Relaxed surfaces of PaC (Fm-3m)

Miller indices refer to the conventional cell with roughly a = 5.0 Å. A slab's termination, or an adsorbate's site, needn't be the most stable one. Unless it was free, the lattice is the bulk crystal's, which may come from another functional.

A (100) slab (6 C and 6 Pa atoms), relaxed in PBEsol:
12
Lattice="3.5546 0 0 0 3.5546 0 0 0 28.0675" pbc="T T F"
Pa 0 0 7.78
C 1.777 1.777 7.889
C 0 0 10.09
Pa 1.777 1.777 10.305
Pa 0 0 12.779
C 1.777 1.777 12.817
C 0 0 15.25
Pa 1.777 1.777 15.288
Pa 0 0 17.762
C 1.777 1.777 17.977
C 0 0 20.179
Pa 1.777 1.777 20.288
